Relaxed structures from a DFT study of interstitial H in amorphous In-Ga-Zn oxide (In:Ga:Zn = 3:1:2)

They can include metastable forms and reference structures, such as a clean host or a free molecule. Learned potentials proposed many of the starting structures, and made any amorphous part.

A periodic cell (Ga12HIn36O96Zn24, charge +1), relaxed in r2SCAN:
169
Lattice="12.8884 0 0 0 12.8884 0 0 0 12.8884" pbc="T T T"
In 10.53 2.061 0.022
Zn 3.453 1.181 0.123
O 9.812 10.326 0.13
In 9.177 5.097 0.237
In 0.57 12.4 0.15
O 9.104 0.312 0.322
O 10.558 6.901 0.344
O 12.712 9.809 0.435
O 4.363 2.89 0.529
In 6.498 3.022 0.55
O 8.614 2.83 0.816
O 4.813 10.439 1.1
O 0.512 7.172 1.161
O 1.946 1.059 1.286
O 0.16 4.502 1.32
O 8.003 7.591 1.424
Zn 11.214 10.748 1.364
Ga 5.682 12.219 1.419
O 5.104 7.411 1.535
In 6.446 9.121 1.456
In 0.324 2.449 1.61
Zn 6.525 6.066 1.635
In 1.422 9.026 1.648
O 7.382 11.364 1.61
Ga 8.435 1.285 1.876
O 12.356 12.37 1.894
O 6.581 1.12 1.987
In 11.78 6.051 2.025
O 2.171 10.956 2.073
O 11.149 2.22 2.212
O 6.058 4.259 2.253
O 9.809 5.186 2.253
Zn 4.197 3.67 2.397
O 2.954 5.088 2.766
Zn 2.996 0.901 2.933
O 4.606 12.401 2.958
In 3.984 10.321 3.147
O 2.815 8.425 3.218
O 10.5 10.907 3.175
O 9.144 0.36 3.281
Zn 11.082 0.43 3.279
In 9.064 7.019 3.252
O 11.065 7.587 3.302
O 6.027 9.649 3.421
In 8.443 11.078 3.45
O 1.102 2.619 3.52
In 0.746 11.688 3.486
O 8.334 2.996 3.623
O 0.228 9.642 3.618
O 4.235 2.203 3.748
O 7.11 6.407 3.706
In 10.325 3.716 3.757
In 3.809 6.625 3.849
In 5.837 0.795 4.028
In 1.318 4.664 3.989
O 12.159 4.979 3.959
In 6.934 4.325 4.243
O 8.751 9.027 4.243
O 2.195 0.025 4.445
In 11.081 9.401 4.461
O 12.361 0.051 4.756
In 6.743 8.325 4.802
O 7.298 12.177 4.784
Zn 8.514 1.455 4.883
O 5.041 4.765 4.977
O 1.866 6.485 5.048
In 1.523 8.749 5.017
O 9.769 5.647 5.062
Zn 11.555 6.45 5.077
O 10.296 2.126 5.223
O 3.525 10.262 5.214
In 0.901 1.667 5.339
Zn 4.056 3.17 5.481
O 4.785 7.476 5.483
O 6.687 1.925 5.588
O 2.111 3.552 5.725
O 12.096 8.083 5.875
O 1.047 10.639 6.203
In 2.938 11.984 6.239
O 7.282 7.183 6.444
Ga 6.669 11.512 6.389
Zn 4.324 9.085 6.542
O 6.412 9.721 6.465
O 10.812 10.523 6.482
O 5.143 12.579 6.458
H 2.324 3.842 6.627
Zn 8.837 6.085 6.638
O 12.552 2.863 6.72
O 7.428 4.562 6.681
In 12.487 12.051 6.739
In 5.633 5.814 6.778
Ga 10.845 2.203 6.94
O 1.427 0.509 6.993
O 2.31 8.401 6.977
Ga 5.694 1.379 7.085
O 4.017 2.073 7.122
In 2.188 6.373 7.198
O 3.786 5.102 7.446
Zn 10.958 8.664 7.366
Zn 9.689 11.766 7.468
O 11.046 0.478 7.657
O 7.821 12.063 7.715
O 0.445 5.534 7.937
O 9.678 3.079 8.032
Ga 7.888 3.518 8.105
O 9.376 7.682 8.065
In 7.159 8.445 8.07
In 1.015 9.594 8.076
Ga 0.334 3.721 8.197
O 3.076 11.828 8.409
O 6.612 2.192 8.493
O 4.698 9.092 8.483
In 2.707 1.181 8.621
O 6.133 6.606 8.814
O 12.784 11.272 8.763
O 12.278 8.526 8.871
O 1.981 3.239 9.006
Zn 3.321 4.676 9.297
Zn 12.611 6.568 9.429
Ga 3.78 10.429 9.355
O 2.746 6.635 9.494
Zn 4.482 7.408 9.487
O 10.008 11.572 9.462
O 12.148 3.112 9.579
O 10.864 5.781 9.624
Zn 8.036 11.359 9.571
O 8.067 4.343 9.749
O 7.567 9.517 9.696
In 11.484 0.356 9.8
O 0.898 0.779 9.844
Ga 9.749 7.183 9.833
O 2.099 9.716 9.898
O 4.382 1.143 10.044
In 10.19 3.813 10.044
Ga 5.646 2.49 10.091
In 11.425 10.237 10.15
Zn 1.271 11.747 10.255
O 4.935 4.205 10.399
In 6.732 5.727 10.703
O 10.062 1.608 10.767
In 0.732 2.524 10.931
Zn 2.099 7.98 10.856
O 4.762 10.746 10.863
O 10.585 8.529 10.962
Zn 6.17 9.354 11.011
Zn 5.438 12.617 11.035
O 8.466 6.895 11.118
O 0.508 6.862 11.247
O 7.456 12.177 11.244
O 5.329 7.558 11.339
O 12.23 11.84 11.297
Zn 8.307 1.057 11.374
O 6.725 2.125 11.514
O 2.249 12.017 11.936
O 1.917 3.706 12.004
O 10.573 4.018 12.1
Zn 3.832 4.128 12.058
In 12.124 8.016 12.442
O 7.328 9.66 12.507
O 12.595 1.588 12.597
O 3.325 5.895 12.588
In 9.02 8.371 12.585
O 2.8 8.719 12.643
Zn 3.514 10.706 12.565
O 7.085 5.08 12.734
O 4.9 0.017 12.833
Ga 4.182 7.462 12.839
Ga 8.327 11.411 12.825
In 1.326 5.549 12.865

A periodic cell (Ga12HIn36O96Zn24, charge +1), relaxed in HSE06:
169
Lattice="12.8884 0 0 0 12.8884 0 0 0 12.8884" pbc="T T T"
In 10.537 2.059 0.028
O 9.79 10.308 0.132
In 0.551 12.448 0.135
Zn 3.469 1.216 0.158
O 9.123 0.284 0.316
In 9.198 5.081 0.257
O 10.544 6.888 0.327
O 4.388 2.916 0.532
O 12.693 9.768 0.454
In 6.521 3.03 0.552
O 8.621 2.794 0.843
O 4.802 10.442 1.106
O 0.512 7.159 1.153
O 1.951 1.092 1.31
O 0.126 4.492 1.251
O 8.01 7.61 1.413
In 6.43 9.119 1.444
Zn 11.208 10.743 1.35
Ga 5.661 12.197 1.418
O 5.116 7.425 1.478
In 0.32 2.467 1.634
Zn 6.529 6.092 1.596
O 7.376 11.368 1.605
In 1.407 9.017 1.655
Ga 8.433 1.216 1.843
O 12.365 12.361 1.882
O 6.585 1.114 1.981
In 11.795 6.049 2.014
O 2.174 10.925 2.098
O 11.153 2.214 2.212
O 6.07 4.285 2.226
O 9.829 5.197 2.251
Zn 4.216 3.684 2.409
O 2.963 5.076 2.846
Zn 3.016 0.88 2.953
O 4.609 12.393 2.965
In 9.074 7.044 3.222
O 2.774 8.419 3.249
In 3.975 10.31 3.161
O 10.479 10.926 3.165
O 9.114 0.387 3.318
Zn 11.071 0.43 3.287
O 11.066 7.603 3.273
O 5.979 9.582 3.404
In 8.436 11.077 3.442
In 0.749 11.697 3.472
O 1.064 2.636 3.551
O 0.216 9.669 3.634
O 4.267 2.189 3.74
O 8.344 3.083 3.677
O 7.133 6.437 3.683
In 10.336 3.745 3.763
O 12.181 4.997 3.929
In 3.746 6.642 3.906
In 5.87 0.782 4.001
In 1.326 4.652 4.056
In 6.93 4.391 4.196
O 8.744 9.035 4.218
In 11.073 9.419 4.436
O 2.188 0.016 4.454
O 7.204 12.083 4.735
O 12.369 0.047 4.756
In 6.745 8.316 4.798
Zn 8.528 1.546 4.893
O 5.081 4.735 5.009
O 9.79 5.663 5.045
Zn 11.559 6.472 5.042
In 1.478 8.759 5.037
O 1.842 6.479 5.086
O 10.324 2.166 5.23
O 3.528 10.275 5.224
In 0.905 1.656 5.347
Zn 4.093 3.131 5.483
O 4.787 7.454 5.49
O 6.702 1.827 5.608
O 2.145 3.531 5.74
O 12.091 8.108 5.84
O 1.053 10.643 6.226
In 2.936 11.977 6.256
O 7.284 7.163 6.427
Ga 6.659 11.478 6.384
Zn 4.323 9.076 6.534
O 6.423 9.683 6.467
O 10.823 10.539 6.453
H 2.374 3.837 6.629
Zn 8.826 6.048 6.613
O 5.136 12.519 6.566
O 12.572 2.861 6.735
O 7.44 4.552 6.73
In 12.495 12.05 6.735
In 5.648 5.795 6.788
O 1.439 0.508 6.99
Ga 10.865 2.211 6.95
O 2.278 8.402 6.973
Ga 5.712 1.326 7.114
O 4.047 2.048 7.129
In 2.196 6.389 7.228
Zn 10.964 8.686 7.343
O 3.79 5.125 7.45
Zn 9.707 11.775 7.458
O 11.066 0.482 7.657
O 7.837 12.044 7.677
O 0.463 5.538 7.947
O 9.69 3.064 8.051
Ga 7.898 3.498 8.135
O 9.381 7.713 8.057
In 7.189 8.421 8.052
In 1.016 9.608 8.088
Ga 0.357 3.728 8.201
O 3.031 11.833 8.437
O 6.624 2.175 8.511
O 4.657 9.103 8.475
In 2.713 1.186 8.618
O 6.148 6.607 8.806
O 12.771 11.276 8.761
O 12.275 8.541 8.854
O 1.997 3.227 8.987
Zn 3.333 4.669 9.296
Zn 12.591 6.572 9.419
Ga 3.763 10.433 9.359
O 2.756 6.636 9.503
Zn 4.493 7.413 9.468
Zn 8.036 11.358 9.546
O 10.014 11.56 9.451
O 12.17 3.177 9.597
O 10.842 5.798 9.625
O 7.52 9.533 9.656
In 11.477 0.331 9.799
O 0.877 0.796 9.844
O 8.082 4.332 9.77
Ga 9.75 7.214 9.82
O 2.083 9.718 9.9
O 4.39 1.145 10.039
In 10.204 3.824 10.044
Ga 5.654 2.485 10.105
In 11.431 10.237 10.142
Zn 1.272 11.763 10.249
O 4.95 4.202 10.405
In 6.756 5.732 10.691
O 10.089 1.594 10.777
In 0.722 2.527 10.93
Zn 2.084 7.982 10.852
O 4.742 10.744 10.865
O 10.6 8.54 10.961
Zn 6.161 9.349 10.998
Zn 5.423 12.608 11.048
O 8.438 6.958 11.071
O 0.49 6.87 11.245
O 7.461 12.173 11.233
O 5.315 7.548 11.322
O 12.221 11.834 11.296
Zn 8.318 1.05 11.373
O 6.737 2.128 11.527
O 1.922 3.729 11.944
O 2.216 12.013 11.953
O 10.547 3.997 12.096
Zn 3.836 4.148 12.063
In 12.11 8.003 12.448
O 7.313 9.655 12.504
O 12.602 1.606 12.61
O 3.3 5.896 12.621
In 9.008 8.367 12.575
O 2.788 8.716 12.642
Zn 3.491 10.699 12.57
O 7.134 5.082 12.719
O 4.888 0.024 12.844
In 1.303 5.545 12.826
Ga 4.167 7.462 12.814
Ga 8.31 11.389 12.81

A periodic cell (Ga12HIn36O96Zn24, charge -1), relaxed in r2SCAN:
169
Lattice="12.8884 0 0 0 12.8884 0 0 0 12.8884" pbc="T T T"
In 10.5 2.091 0.041
Ga 4.184 7.32 0.01
O 3.381 5.717 0.077
In 0.514 12.339 0.123
In 9.141 5.11 0.242
O 9.743 10.316 0.291
O 9.078 0.336 0.353
O 4.309 2.788 0.433
O 10.522 6.911 0.37
In 6.436 3.036 0.528
O 12.624 9.798 0.487
O 8.58 2.857 0.795
O 1.936 0.998 1.132
O 4.771 10.437 1.111
O 0.49 7.171 1.151
Ga 5.586 12.288 1.338
In 0.317 2.378 1.546
O 0.296 4.495 1.479
O 7.948 7.595 1.46
In 6.391 9.126 1.452
Zn 11.187 10.776 1.451
In 1.41 9.087 1.589
O 7.292 11.429 1.594
Zn 6.515 6.039 1.694
O 5.044 7.38 1.69
O 6.519 1.153 1.944
Ga 8.387 1.348 1.905
O 12.334 12.403 1.929
In 11.774 6.049 2.027
O 2.116 11.018 2.122
O 11.137 2.228 2.215
Zn 4.147 3.567 2.289
O 6.003 4.217 2.262
O 9.801 5.191 2.252
O 3.034 5.015 2.789
Zn 2.894 0.919 2.855
O 4.55 12.451 2.9
O 2.757 8.552 3.177
In 3.947 10.397 3.163
O 10.428 10.967 3.247
O 9.111 0.374 3.276
Zn 11.065 0.436 3.335
In 9.046 7.001 3.285
O 11.052 7.6 3.293
O 6.034 9.715 3.41
In 8.349 11.09 3.431
O 1.128 2.465 3.459
In 3.783 6.748 3.549
In 0.727 11.746 3.546
O 8.319 2.975 3.562
O 0.139 9.718 3.636
In 10.303 3.71 3.743
O 7.101 6.342 3.722
O 4.136 2.208 3.763
In 1.271 4.57 3.763
In 5.744 0.83 4.02
O 12.101 4.926 3.961
O 8.716 9.026 4.236
In 6.873 4.239 4.255
O 2.221 0.058 4.502
In 11.018 9.417 4.475
O 1.675 6.553 4.663
O 12.385 0.106 4.844
In 6.688 8.33 4.767
O 7.229 12.215 4.775
Zn 8.484 1.441 4.87
Zn 11.571 6.442 5.045
In 1.382 8.71 4.971
O 5.068 4.64 5.14
O 9.755 5.724 5.069
O 10.24 2.161 5.24
O 3.569 10.311 5.243
O 4.742 7.427 5.287
In 1.002 1.757 5.42
O 6.685 1.966 5.528
Zn 3.795 3.236 5.483
O 1.962 3.873 5.707
O 12.07 8.079 5.865
O 1.073 10.628 6.253
In 2.943 11.984 6.301
O 7.224 7.228 6.427
Zn 4.164 8.916 6.441
O 6.371 9.748 6.419
Ga 6.6 11.539 6.384
O 10.858 10.512 6.496
O 5.122 12.679 6.48
In 2.105 5.965 6.616
O 7.541 4.626 6.696
Zn 8.846 6.202 6.653
O 12.553 2.783 6.785
In 5.687 5.792 6.763
In 12.538 12.075 6.83
Ga 10.836 2.162 6.945
O 2.216 8.148 6.851
O 1.528 0.563 7.117
Ga 5.731 1.491 7.08
O 4.078 2.236 7.157
Zn 10.951 8.667 7.377
Zn 9.651 11.714 7.398
O 10.939 0.409 7.597
O 3.829 5.617 7.683
O 7.799 12.001 7.711
O 0.536 5.579 7.912
In 7.034 8.492 8.05
In 1.07 9.46 8.045
O 9.787 3.125 8.084
Ga 8.014 3.621 8.13
Ga 0.405 3.76 8.15
O 9.331 7.748 8.052
O 6.764 2.286 8.416
O 4.684 8.934 8.358
O 3.082 11.741 8.497
In 2.955 1.228 8.693
O 6.189 6.611 8.844
O 0.104 11.278 8.845
O 12.263 8.548 8.876
O 2.002 3.174 8.954
Zn 4.317 7.169 9.162
Zn 3.206 4.658 9.327
Ga 3.822 10.266 9.32
Zn 12.64 6.535 9.414
O 10.016 11.468 9.412
H 12.807 1.051 9.566
O 10.831 5.905 9.602
Zn 8.045 11.298 9.574
O 4.844 0.953 9.687
O 12.285 3.509 9.677
O 7.519 9.481 9.71
O 8.113 4.389 9.809
Ga 9.705 7.29 9.841
O 2.215 9.441 9.78
In 11.204 0.325 9.867
Ga 5.796 2.494 10.026
In 10.265 3.925 10.085
O 2.937 6.397 10.145
In 11.56 10.255 10.162
Zn 1.486 11.895 10.15
O 4.938 4.118 10.366
O 2.192 0.922 10.723
In 6.7 5.767 10.739
O 9.959 1.717 10.79
O 4.794 10.623 10.824
In 0.729 2.436 10.853
Zn 2.123 7.927 10.968
O 10.553 8.616 10.987
Zn 6.165 9.193 11.046
Zn 5.504 12.51 10.963
O 8.466 6.925 11.156
O 7.507 12.155 11.247
O 0.447 6.869 11.26
O 12.05 11.9 11.364
Zn 8.273 1.067 11.45
O 6.721 2.13 11.539
O 5.43 7.454 11.536
O 1.839 3.758 11.923
O 1.953 11.395 11.936
Zn 3.777 4.107 11.993
O 10.606 4.072 12.163
In 12.078 8.018 12.448
O 7.304 9.671 12.528
Zn 3.561 10.633 12.522
Zn 3.264 1.177 12.555
O 12.537 1.586 12.556
In 8.996 8.386 12.637
O 2.823 8.602 12.736
O 4.734 12.81 12.701
O 7.058 5.091 12.77
In 1.325 5.546 12.843
Ga 8.304 11.423 12.868

A periodic cell (Ga12HIn36O96Zn24, charge -1), relaxed in HSE06:
169
Lattice="12.8884 0 0 0 12.8884 0 0 0 12.8884" pbc="T T T"
In 10.509 2.083 0.046
O 3.35 5.726 0.104
In 0.498 12.378 0.108
O 9.102 0.284 0.331
In 9.168 5.091 0.263
O 10.515 6.899 0.348
O 9.729 10.288 0.267
O 4.334 2.802 0.438
In 6.462 3.032 0.542
O 12.612 9.766 0.489
O 8.593 2.799 0.836
O 0.485 7.169 1.141
O 4.761 10.433 1.116
O 1.932 1.022 1.151
Ga 5.569 12.26 1.34
In 6.369 9.11 1.445
Zn 11.175 10.767 1.428
O 0.288 4.501 1.46
O 7.948 7.605 1.45
In 0.321 2.397 1.562
In 1.402 9.094 1.577
O 7.294 11.437 1.585
Zn 6.519 6.061 1.663
O 5.026 7.379 1.675
Ga 8.383 1.226 1.84
O 6.522 1.142 1.937
O 12.334 12.386 1.914
In 11.784 6.064 2.025
O 2.116 11.004 2.139
O 11.15 2.222 2.207
O 6.013 4.239 2.243
O 9.822 5.207 2.249
Zn 4.162 3.581 2.299
Zn 2.915 0.903 2.867
O 3.049 5.016 2.851
O 4.553 12.448 2.903
O 2.71 8.565 3.19
In 3.937 10.397 3.177
O 10.39 10.976 3.221
O 9.083 0.408 3.308
Zn 11.055 0.433 3.336
In 9.047 7.021 3.277
O 11.043 7.624 3.264
O 5.997 9.666 3.39
In 8.326 11.076 3.429
O 1.102 2.488 3.482
In 3.75 6.789 3.528
In 0.725 11.752 3.533
O 8.334 3.093 3.64
In 10.323 3.724 3.728
O 7.102 6.383 3.7
O 0.116 9.746 3.653
O 4.16 2.2 3.76
In 1.277 4.572 3.797
O 12.106 4.943 3.941
In 5.772 0.828 3.996
In 6.87 4.322 4.221
O 8.699 9.032 4.223
O 2.208 0.056 4.502
In 10.998 9.439 4.452
O 1.642 6.552 4.679
O 7.138 12.138 4.723
O 12.39 0.096 4.839
In 6.671 8.322 4.769
Zn 8.503 1.548 4.868
Zn 11.557 6.462 5.019
In 1.312 8.692 4.977
O 9.745 5.78 5.059
O 10.285 2.193 5.237
O 5.127 4.599 5.205
O 4.723 7.414 5.257
O 3.603 10.345 5.252
In 0.998 1.746 5.42
Zn 3.816 3.218 5.494
O 6.7 1.879 5.55
O 1.987 3.879 5.715
O 12.058 8.102 5.832
O 1.083 10.629 6.266
In 2.948 11.988 6.307
O 7.196 7.215 6.427
Zn 4.135 8.897 6.415
O 6.385 9.725 6.416
Ga 6.585 11.517 6.371
O 10.86 10.523 6.467
In 2.116 5.969 6.615
O 5.117 12.639 6.567
Zn 8.839 6.208 6.661
O 12.576 2.783 6.796
O 7.569 4.64 6.774
In 5.71 5.762 6.807
O 2.187 8.152 6.834
In 12.549 12.068 6.823
Ga 10.859 2.168 6.947
O 1.542 0.564 7.108
Ga 5.746 1.454 7.103
O 4.098 2.209 7.167
Zn 10.953 8.69 7.357
Zn 9.669 11.738 7.385
O 10.966 0.411 7.585
O 3.833 5.638 7.684
O 7.811 11.988 7.671
O 0.566 5.572 7.923
O 9.338 7.761 8.045
In 7.02 8.484 8.04
In 1.072 9.47 8.046
O 9.799 3.093 8.108
Ga 8.029 3.599 8.172
Ga 0.428 3.757 8.159
O 4.66 8.937 8.341
O 6.764 2.278 8.44
O 3.061 11.744 8.515
In 2.963 1.232 8.697
O 0.094 11.274 8.842
O 6.192 6.612 8.861
O 12.264 8.559 8.853
O 2.02 3.174 8.955
Zn 4.318 7.173 9.155
Zn 3.221 4.665 9.334
Ga 3.813 10.264 9.312
Zn 12.63 6.541 9.402
O 10.024 11.477 9.401
Zn 8.048 11.298 9.541
H 12.804 1.048 9.556
O 10.826 5.904 9.602
O 4.834 0.965 9.719
O 12.301 3.506 9.683
O 7.48 9.497 9.679
O 8.137 4.376 9.842
Ga 9.717 7.303 9.826
O 2.208 9.438 9.772
In 11.211 0.322 9.867
Ga 5.799 2.492 10.051
In 10.285 3.923 10.089
Zn 1.488 11.904 10.147
O 2.963 6.4 10.172
In 11.556 10.262 10.15
O 4.95 4.117 10.384
O 2.181 0.933 10.715
In 6.728 5.77 10.743
O 9.976 1.698 10.809
O 4.776 10.611 10.821
In 0.737 2.442 10.859
Zn 2.112 7.927 10.962
O 10.575 8.619 10.973
Zn 6.16 9.185 11.039
Zn 5.494 12.495 10.969
O 8.455 6.972 11.118
O 7.506 12.14 11.232
O 0.439 6.872 11.26
Zn 8.278 1.048 11.442
O 12.043 11.895 11.36
O 6.74 2.133 11.556
O 5.444 7.438 11.558
O 1.841 3.774 11.906
Zn 3.78 4.125 12.015
O 1.934 11.419 11.951
O 10.591 4.048 12.162
In 12.068 8.007 12.444
O 7.288 9.656 12.534
Zn 3.544 10.631 12.519
Zn 3.27 1.185 12.579
O 12.547 1.599 12.567
In 8.988 8.371 12.629
O 2.815 8.603 12.734
O 4.731 12.806 12.708
O 7.112 5.083 12.768
In 1.308 5.545 12.829
Ga 8.286 11.383 12.845
Ga 4.167 7.315 12.886

A periodic cell (Ga12HIn36O96Zn24, charge +1), relaxed in r2SCAN:
169
Lattice="12.8884 0 0 0 12.8884 0 0 0 12.8884" pbc="T T T"
Zn 3.433 1.05 0.033
In 10.521 2.043 0.02
Ga 4.197 7.469 0.007
In 9.152 5.072 0.223
O 9.806 10.315 0.18
In 0.594 12.34 0.161
O 10.539 6.894 0.343
O 9.088 0.334 0.354
O 12.711 9.861 0.447
O 4.316 2.804 0.505
In 6.472 2.992 0.533
O 8.595 2.845 0.776
O 4.824 10.435 1.118
O 1.943 1.054 1.228
O 0.474 7.195 1.171
O 0.296 4.484 1.36
O 7.976 7.579 1.445
Zn 11.198 10.791 1.395
Ga 5.714 12.235 1.442
In 6.457 9.13 1.493
In 0.285 2.389 1.614
O 5.088 7.397 1.641
O 7.391 11.352 1.639
Zn 6.528 6.029 1.679
In 1.404 9.059 1.651
Ga 8.432 1.369 1.941
O 12.346 12.42 1.895
O 6.575 1.123 2.019
In 11.764 6.019 1.997
O 2.134 11.013 2.045
O 11.125 2.224 2.213
O 9.796 5.168 2.24
O 6.042 4.202 2.265
Zn 4.191 3.594 2.363
O 3.036 5.052 2.743
Zn 2.934 0.904 2.911
O 4.592 12.413 2.948
In 3.967 10.362 3.144
O 2.828 8.504 3.158
O 10.519 10.913 3.219
O 9.161 0.34 3.269
Zn 11.086 0.445 3.336
In 9.041 6.985 3.27
O 11.049 7.565 3.289
O 6.012 9.676 3.446
O 1.148 2.52 3.485
In 8.456 11.092 3.475
In 0.725 11.71 3.494
O 8.331 2.935 3.562
In 3.845 6.708 3.646
O 0.233 9.658 3.634
O 7.093 6.341 3.736
O 4.172 2.187 3.767
In 10.293 3.716 3.778
In 1.309 4.619 3.811
O 12.133 4.931 3.911
In 5.777 0.792 4.074
O 8.735 9.022 4.232
In 6.882 4.216 4.274
In 11.08 9.371 4.463
O 2.21 12.887 4.453
O 1.782 6.556 4.748
O 12.385 0.067 4.798
In 6.724 8.339 4.806
O 7.331 12.233 4.818
Zn 8.495 1.389 4.878
Zn 11.563 6.423 5.026
In 1.537 8.732 5.008
O 5.04 4.678 5.117
O 9.765 5.635 5.063
O 10.249 2.111 5.238
O 3.527 10.212 5.232
In 0.933 1.744 5.381
Zn 3.757 3.231 5.384
O 4.763 7.409 5.424
O 6.686 2.026 5.534
O 1.962 3.895 5.734
O 12.069 8.043 5.87
In 2.949 11.955 6.231
O 1.103 10.561 6.26
O 7.287 7.221 6.442
Ga 6.645 11.561 6.409
O 5.147 12.721 6.36
Zn 4.236 8.954 6.544
O 6.376 9.763 6.464
O 10.831 10.5 6.488
O 12.51 2.83 6.707
O 7.482 4.591 6.721
In 2.068 5.947 6.735
Zn 8.857 6.115 6.654
In 5.685 5.821 6.777
In 12.534 12.006 6.759
O 1.468 0.517 6.987
Ga 5.65 1.548 7.018
Ga 10.818 2.156 6.952
O 2.259 8.092 6.95
O 3.988 2.274 7.142
Zn 10.95 8.633 7.364
H 3.805 4.118 7.519
Zn 9.703 11.746 7.466
O 11.073 0.439 7.664
O 3.812 5.092 7.694
O 7.83 12.048 7.729
O 0.513 5.485 8.008
O 9.671 3.028 8.069
Ga 7.903 3.535 8.147
O 9.368 7.662 8.078
In 7.129 8.482 8.065
In 1.062 9.42 8.066
Ga 0.367 3.66 8.152
O 3.2 11.867 8.37
O 6.56 2.262 8.483
O 4.662 9.056 8.461
In 2.732 1.18 8.623
O 12.849 11.192 8.743
O 6.125 6.623 8.805
O 12.265 8.483 8.873
O 1.982 3.19 8.988
Ga 3.813 10.44 9.331
Zn 12.655 6.553 9.445
O 12.157 3.063 9.55
Zn 4.466 7.378 9.496
O 10.033 11.563 9.461
O 10.89 5.779 9.645
Zn 8.065 11.348 9.587
Zn 2.934 4.779 9.699
O 7.553 9.515 9.708
In 11.498 0.36 9.811
O 8.089 4.352 9.79
O 2.768 6.68 9.782
Ga 9.755 7.168 9.85
O 0.919 0.757 9.852
O 2.123 9.753 9.88
O 4.369 1.162 10.073
Ga 5.6 2.544 10.102
In 10.227 3.807 10.054
In 11.458 10.218 10.104
Zn 1.282 11.724 10.244
O 4.916 4.25 10.463
In 6.706 5.722 10.717
O 10.066 1.598 10.782
O 4.788 10.752 10.844
In 0.752 2.525 10.919
Zn 2.091 8.075 10.943
O 10.556 8.553 10.965
Zn 6.172 9.341 11.038
Zn 5.489 12.632 11.014
O 8.461 6.877 11.132
O 0.473 6.947 11.279
O 12.262 11.819 11.284
O 7.487 12.172 11.254
Zn 8.304 1.065 11.394
O 5.346 7.552 11.404
O 6.703 2.11 11.497
O 1.946 4.02 11.59
O 2.295 12.048 11.931
O 10.601 4.015 12.12
Zn 3.875 4.174 12.161
In 12.073 8.069 12.47
O 7.326 9.667 12.532
O 12.613 1.613 12.57
In 8.995 8.363 12.598
Zn 3.571 10.729 12.558
O 2.822 8.744 12.697
O 7.053 5.074 12.759
In 1.323 5.624 12.835
O 3.358 5.88 12.828
O 4.954 12.867 12.823
Ga 8.341 11.426 12.855
